Relaxed structures from a DFT study of Al(C2H5)Br adsorbed on Al-terminated Al3Ti(110)

They can include metastable forms and reference structures, such as a clean host or a free molecule. Learned potentials proposed many of the starting structures, and made any amorphous part.

A slab (Al67BrC2H5Ti18), relaxed in rev-vdW-DF2 with the first 48 atoms held:
93
Lattice="10.842 0 0 -2.7105 12.9145 0 0 0 25" pbc="T T F"
Al 1.355 2.152 6
Al 4.066 2.152 6
Al 6.776 2.152 6
Al 9.487 2.152 6
Al -1.355 6.457 6
Al 1.355 6.457 6
Al 4.066 6.457 6
Al 6.776 6.457 6
Al -1.355 10.762 6
Al 1.355 10.762 6
Al 4.066 10.762 6
Al 6.776 10.762 6
Al 0 0 7.355
Ti 2.711 0 7.355
Al 5.421 0 7.355
Ti 8.132 0 7.355
Ti 0 4.305 7.355
Al 2.71 4.305 7.355
Ti 5.421 4.305 7.355
Al 8.132 4.305 7.355
Al 0 8.61 7.355
Ti 2.711 8.61 7.355
Al 5.421 8.61 7.355
Ti 8.131 8.61 7.355
Al 1.355 2.152 8.71
Al 4.066 2.152 8.71
Al 6.776 2.152 8.71
Al 9.487 2.152 8.71
Al -1.355 6.457 8.71
Al 1.355 6.457 8.71
Al 4.066 6.457 8.71
Al 6.776 6.457 8.71
Al -1.355 10.762 8.71
Al 1.355 10.762 8.71
Al 4.066 10.762 8.71
Al 6.776 10.762 8.71
Ti 0 0 10.066
Al 2.711 0 10.066
Ti 5.421 0 10.066
Al 8.132 0 10.066
Al 0 4.305 10.066
Ti 2.71 4.305 10.066
Al 5.421 4.305 10.066
Ti 8.132 4.305 10.066
Ti 0 8.61 10.066
Al 2.711 8.61 10.066
Ti 5.421 8.61 10.066
Al 8.131 8.61 10.066
Al 4.061 2.15 11.418
Al 1.355 2.159 11.378
Al 6.769 2.151 11.411
Al 9.484 2.153 11.407
Al -1.356 6.458 11.406
Al 1.357 6.459 11.41
Al 4.067 6.457 11.409
Al 6.778 6.453 11.408
Al -1.359 10.767 11.396
Al 1.35 10.762 11.416
Al 4.065 10.762 11.381
Al 6.775 10.76 11.408
Ti -0.008 4.313 12.782
Ti 5.416 4.296 12.793
Ti 2.721 8.617 12.777
Ti 8.133 8.606 12.777
Ti -0.019 12.906 12.796
Ti 5.416 12.912 12.781
Al 10.815 0.009 12.923
Al 2.71 12.879 12.927
Al 2.708 4.304 12.976
Al 8.123 4.306 12.969
Al 0.013 8.632 12.983
Al 5.43 8.591 12.958
Al 1.302 2.197 13.996
Al -1.405 10.724 14.018
Al 4.102 10.748 14.02
Al 4.067 2.132 14.064
Al 6.765 2.138 14.066
Al 9.462 2.15 14.061
Al -1.353 6.46 14.057
Al 1.36 6.469 14.065
Al 4.058 6.46 14.065
Al 6.774 6.455 14.065
Al 6.771 10.764 14.064
Al 1.405 10.739 14.159
Al -0.243 12.842 15.468
Br 1.456 11.3 16.651
H 0.466 0.868 16.779
C 1.482 0.553 17.077
H 2.312 2.587 17.182
H -1.359 12.599 17.745
C 2.199 1.693 17.819
H 3.209 1.396 18.142
H 1.648 2.008 18.72

A slab (Al67BrC2H5Ti18), relaxed in rev-vdW-DF2 with the first 48 atoms held:
93
Lattice="10.842 0 0 -2.7105 12.9145 0 0 0 25" pbc="T T F"
Al 1.355 2.152 6
Al 4.066 2.152 6
Al 6.776 2.152 6
Al 9.487 2.152 6
Al -1.355 6.457 6
Al 1.355 6.457 6
Al 4.066 6.457 6
Al 6.776 6.457 6
Al -1.355 10.762 6
Al 1.355 10.762 6
Al 4.066 10.762 6
Al 6.776 10.762 6
Al 0 0 7.355
Ti 2.711 0 7.355
Al 5.421 0 7.355
Ti 8.132 0 7.355
Ti 0 4.305 7.355
Al 2.71 4.305 7.355
Ti 5.421 4.305 7.355
Al 8.132 4.305 7.355
Al 0 8.61 7.355
Ti 2.711 8.61 7.355
Al 5.421 8.61 7.355
Ti 8.131 8.61 7.355
Al 1.355 2.152 8.71
Al 4.066 2.152 8.71
Al 6.776 2.152 8.71
Al 9.487 2.152 8.71
Al -1.355 6.457 8.71
Al 1.355 6.457 8.71
Al 4.066 6.457 8.71
Al 6.776 6.457 8.71
Al -1.355 10.762 8.71
Al 1.355 10.762 8.71
Al 4.066 10.762 8.71
Al 6.776 10.762 8.71
Ti 0 0 10.066
Al 2.711 0 10.066
Ti 5.421 0 10.066
Al 8.132 0 10.066
Al 0 4.305 10.066
Ti 2.71 4.305 10.066
Al 5.421 4.305 10.066
Ti 8.132 4.305 10.066
Ti 0 8.61 10.066
Al 2.711 8.61 10.066
Ti 5.421 8.61 10.066
Al 8.131 8.61 10.066
Al 1.351 2.152 11.415
Al 4.066 2.152 11.382
Al 6.776 2.151 11.406
Al 9.483 2.157 11.394
Al -1.355 6.464 11.376
Al 1.351 6.453 11.421
Al 4.059 6.456 11.41
Al 6.773 6.458 11.409
Al -1.354 10.764 11.41
Al 1.357 10.762 11.409
Al 4.068 10.758 11.409
Al 6.776 10.763 11.406
Ti 2.722 0.005 12.774
Ti 8.134 -0.001 12.777
Ti -0.017 4.296 12.802
Ti 5.416 4.303 12.782
Ti 2.706 8.602 12.793
Ti 8.124 8.619 12.782
Al 2.712 4.269 12.931
Al 8.104 4.316 12.928
Al 0.013 0.024 12.98
Al -0.003 8.613 12.977
Al 5.413 8.611 12.969
Al 2.72 12.896 12.956
Al 4.102 2.138 14.021
Al 9.443 2.126 14.014
Al 9.432 6.506 13.994
Al 6.772 2.151 14.058
Al 1.36 6.446 14.066
Al 4.056 6.444 14.065
Al 6.752 6.456 14.063
Al -1.35 10.776 14.064
Al 1.349 10.767 14.064
Al 4.065 10.762 14.065
Al 6.779 10.767 14.058
Al 1.406 2.12 14.156
Al -0.18 4.271 15.47
Br 1.38 2.582 16.66
H 7.782 3.846 16.78
H 9.253 5.905 16.892
C 9.68 4.903 17.081
C 8.571 3.945 17.545
H 8.964 2.935 17.742
H -0.414 5.043 17.882
H 8.086 4.294 18.47

A slab (Al67BrC2H5Ti18), relaxed in rev-vdW-DF2 with the first 48 atoms held:
93
Lattice="10.842 0 0 -2.7105 12.9145 0 0 0 25" pbc="T T F"
Al 1.355 2.152 6
Al 4.066 2.152 6
Al 6.776 2.152 6
Al 9.487 2.152 6
Al -1.355 6.457 6
Al 1.355 6.457 6
Al 4.066 6.457 6
Al 6.776 6.457 6
Al -1.355 10.762 6
Al 1.355 10.762 6
Al 4.066 10.762 6
Al 6.776 10.762 6
Al 0 0 7.355
Ti 2.711 0 7.355
Al 5.421 0 7.355
Ti 8.132 0 7.355
Ti 0 4.305 7.355
Al 2.71 4.305 7.355
Ti 5.421 4.305 7.355
Al 8.132 4.305 7.355
Al 0 8.61 7.355
Ti 2.711 8.61 7.355
Al 5.421 8.61 7.355
Ti 8.131 8.61 7.355
Al 1.355 2.152 8.71
Al 4.066 2.152 8.71
Al 6.776 2.152 8.71
Al 9.487 2.152 8.71
Al -1.355 6.457 8.71
Al 1.355 6.457 8.71
Al 4.066 6.457 8.71
Al 6.776 6.457 8.71
Al -1.355 10.762 8.71
Al 1.355 10.762 8.71
Al 4.066 10.762 8.71
Al 6.776 10.762 8.71
Ti 0 0 10.066
Al 2.711 0 10.066
Ti 5.421 0 10.066
Al 8.132 0 10.066
Al 0 4.305 10.066
Ti 2.71 4.305 10.066
Al 5.421 4.305 10.066
Ti 8.132 4.305 10.066
Ti 0 8.61 10.066
Al 2.711 8.61 10.066
Ti 5.421 8.61 10.066
Al 8.131 8.61 10.066
Al 6.773 2.147 11.394
Al 1.354 2.153 11.382
Al 4.065 2.154 11.406
Al 9.482 2.153 11.418
Al -1.355 6.457 11.41
Al 1.355 6.457 11.41
Al 4.069 6.46 11.405
Al 6.778 6.457 11.407
Al -1.362 10.763 11.409
Al 1.353 10.761 11.408
Al 4.065 10.756 11.38
Al 6.771 10.766 11.414
Ti 2.705 0.003 12.78
Ti 8.112 0.007 12.797
Ti 0.011 4.298 12.777
Ti 5.424 4.308 12.778
Ti 2.703 8.605 12.78
Ti 8.125 8.616 12.794
Al -0.001 0.038 12.927
Al 2.683 12.902 12.922
Al 2.721 4.322 12.957
Al 8.145 4.284 12.985
Al -0.01 8.604 12.972
Al 5.419 8.615 12.97
Al 1.391 2.168 14.021
Al 6.73 2.188 14.017
Al 4.008 10.716 13.997
Al 4.061 2.148 14.061
Al 9.487 6.446 14.066
Al 1.349 6.451 14.064
Al 4.068 6.459 14.061
Al 6.777 6.459 14.06
Al -1.366 10.775 14.064
Al 1.328 10.763 14.062
Al 6.778 10.785 14.061
Al 9.538 2.18 14.162
Al 7.89 0.069 15.47
Br 9.584 1.612 16.654
H 3.184 12.029 16.782
C 4.202 12.341 17.078
H 5.032 10.305 17.153
H 6.786 0.287 17.758
C 4.923 11.192 17.801
H 5.935 11.485 18.122
H 4.377 10.866 18.702

A slab (Al67BrC2H5Ti18), relaxed in rev-vdW-DF2 with the first 48 atoms held:
93
Lattice="10.842 0 0 -2.7105 12.9145 0 0 0 25" pbc="T T F"
Al 1.355 2.152 6
Al 4.066 2.152 6
Al 6.776 2.152 6
Al 9.487 2.152 6
Al -1.355 6.457 6
Al 1.355 6.457 6
Al 4.066 6.457 6
Al 6.776 6.457 6
Al -1.355 10.762 6
Al 1.355 10.762 6
Al 4.066 10.762 6
Al 6.776 10.762 6
Al 0 0 7.355
Ti 2.711 0 7.355
Al 5.421 0 7.355
Ti 8.132 0 7.355
Ti 0 4.305 7.355
Al 2.71 4.305 7.355
Ti 5.421 4.305 7.355
Al 8.132 4.305 7.355
Al 0 8.61 7.355
Ti 2.711 8.61 7.355
Al 5.421 8.61 7.355
Ti 8.131 8.61 7.355
Al 1.355 2.152 8.71
Al 4.066 2.152 8.71
Al 6.776 2.152 8.71
Al 9.487 2.152 8.71
Al -1.355 6.457 8.71
Al 1.355 6.457 8.71
Al 4.066 6.457 8.71
Al 6.776 6.457 8.71
Al -1.355 10.762 8.71
Al 1.355 10.762 8.71
Al 4.066 10.762 8.71
Al 6.776 10.762 8.71
Ti 0 0 10.066
Al 2.711 0 10.066
Ti 5.421 0 10.066
Al 8.132 0 10.066
Al 0 4.305 10.066
Ti 2.71 4.305 10.066
Al 5.421 4.305 10.066
Ti 8.132 4.305 10.066
Ti 0 8.61 10.066
Al 2.711 8.61 10.066
Ti 5.421 8.61 10.066
Al 8.131 8.61 10.066
Al 1.354 2.153 11.409
Al 4.064 2.151 11.41
Al 6.777 2.151 11.406
Al 9.485 2.156 11.409
Al -1.349 6.459 11.41
Al 1.359 6.462 11.42
Al 4.066 6.451 11.376
Al 6.779 6.456 11.409
Al -1.356 10.763 11.383
Al 1.36 10.763 11.415
Al 4.069 10.758 11.393
Al 6.776 10.764 11.406
Ti 8.13 0.001 12.777
Ti 0.005 4.312 12.793
Ti 5.429 4.295 12.782
Ti 2.728 8.618 12.802
Ti 8.137 8.612 12.781
Ti -0.012 12.909 12.774
Al -0.001 8.646 12.931
Al 5.449 8.598 12.928
Al 10.833 0.018 12.956
Al 2.713 4.301 12.977
Al 8.139 4.303 12.969
Al 2.697 12.89 12.98
Al 4.121 6.409 13.994
Al -1.391 10.777 14.021
Al 4.11 10.788 14.015
Al 1.362 2.147 14.064
Al 4.061 2.138 14.064
Al 6.774 2.148 14.058
Al 9.488 2.152 14.065
Al -1.346 6.471 14.065
Al 1.35 6.468 14.065
Al 6.801 6.458 14.063
Al 6.781 10.764 14.058
Al 1.305 10.794 14.157
Al 2.89 8.643 15.471
H 5.793 9.008 16.741
Br 1.334 10.338 16.659
H 4.269 6.989 16.9
C 3.872 8.006 17.082
C 5.014 8.937 17.519
H 4.653 9.96 17.714
H 3.131 7.896 17.893
H 5.505 8.582 18.439

A slab (Al67BrC2H5Ti18), relaxed in rev-vdW-DF2 with the first 48 atoms held:
93
Lattice="10.842 0 0 -2.7105 12.9145 0 0 0 25" pbc="T T F"
Al 1.355 2.152 6
Al 4.066 2.152 6
Al 6.776 2.152 6
Al 9.487 2.152 6
Al -1.355 6.457 6
Al 1.355 6.457 6
Al 4.066 6.457 6
Al 6.776 6.457 6
Al -1.355 10.762 6
Al 1.355 10.762 6
Al 4.066 10.762 6
Al 6.776 10.762 6
Al 0 0 7.355
Ti 2.711 0 7.355
Al 5.421 0 7.355
Ti 8.132 0 7.355
Ti 0 4.305 7.355
Al 2.71 4.305 7.355
Ti 5.421 4.305 7.355
Al 8.132 4.305 7.355
Al 0 8.61 7.355
Ti 2.711 8.61 7.355
Al 5.421 8.61 7.355
Ti 8.131 8.61 7.355
Al 1.355 2.152 8.71
Al 4.066 2.152 8.71
Al 6.776 2.152 8.71
Al 9.487 2.152 8.71
Al -1.355 6.457 8.71
Al 1.355 6.457 8.71
Al 4.066 6.457 8.71
Al 6.776 6.457 8.71
Al -1.355 10.762 8.71
Al 1.355 10.762 8.71
Al 4.066 10.762 8.71
Al 6.776 10.762 8.71
Ti 0 0 10.066
Al 2.711 0 10.066
Ti 5.421 0 10.066
Al 8.132 0 10.066
Al 0 4.305 10.066
Ti 2.71 4.305 10.066
Al 5.421 4.305 10.066
Ti 8.132 4.305 10.066
Ti 0 8.61 10.066
Al 2.711 8.61 10.066
Ti 5.421 8.61 10.066
Al 8.131 8.61 10.066
Al 9.489 2.148 11.408
Al 1.355 2.153 11.406
Al 4.067 2.154 11.41
Al 6.777 2.152 11.409
Al -1.356 6.455 11.408
Al 1.352 6.462 11.396
Al 4.061 6.457 11.416
Al 6.776 6.457 11.381
Al -1.358 10.763 11.407
Al 1.355 10.769 11.378
Al 4.061 10.759 11.418
Al 6.769 10.76 11.411
Ti 2.703 0.008 12.782
Ti 0.001 4.302 12.777
Ti 5.432 4.311 12.777
Ti 2.691 8.601 12.796
Ti 8.126 8.607 12.781
Ti 5.416 12.905 12.793
Al -0.027 8.619 12.923
Al 5.421 8.574 12.927
Al 5.419 0 12.976
Al 10.834 0.001 12.969
Al 2.724 4.327 12.983
Al 8.14 4.286 12.958
Al 1.306 6.42 14.019
Al 6.813 6.443 14.02
Al 1.302 10.806 13.996
Al 1.358 2.155 14.057
Al 4.071 2.165 14.065
Al 6.769 2.156 14.065
Al 9.485 2.15 14.065
Al 9.481 6.459 14.064
Al 4.068 10.742 14.064
Al 6.765 10.748 14.066
Al -1.38 10.76 14.061
Al 4.116 6.433 14.159
Al 2.472 8.539 15.467
Br 4.165 6.99 16.651
H 0.49 9.517 16.783
C 1.499 9.177 17.079
H 2.377 11.192 17.193
H 1.349 8.309 17.743
C 2.242 10.297 17.825
H 3.245 9.974 18.148
H 1.698 10.62 18.728
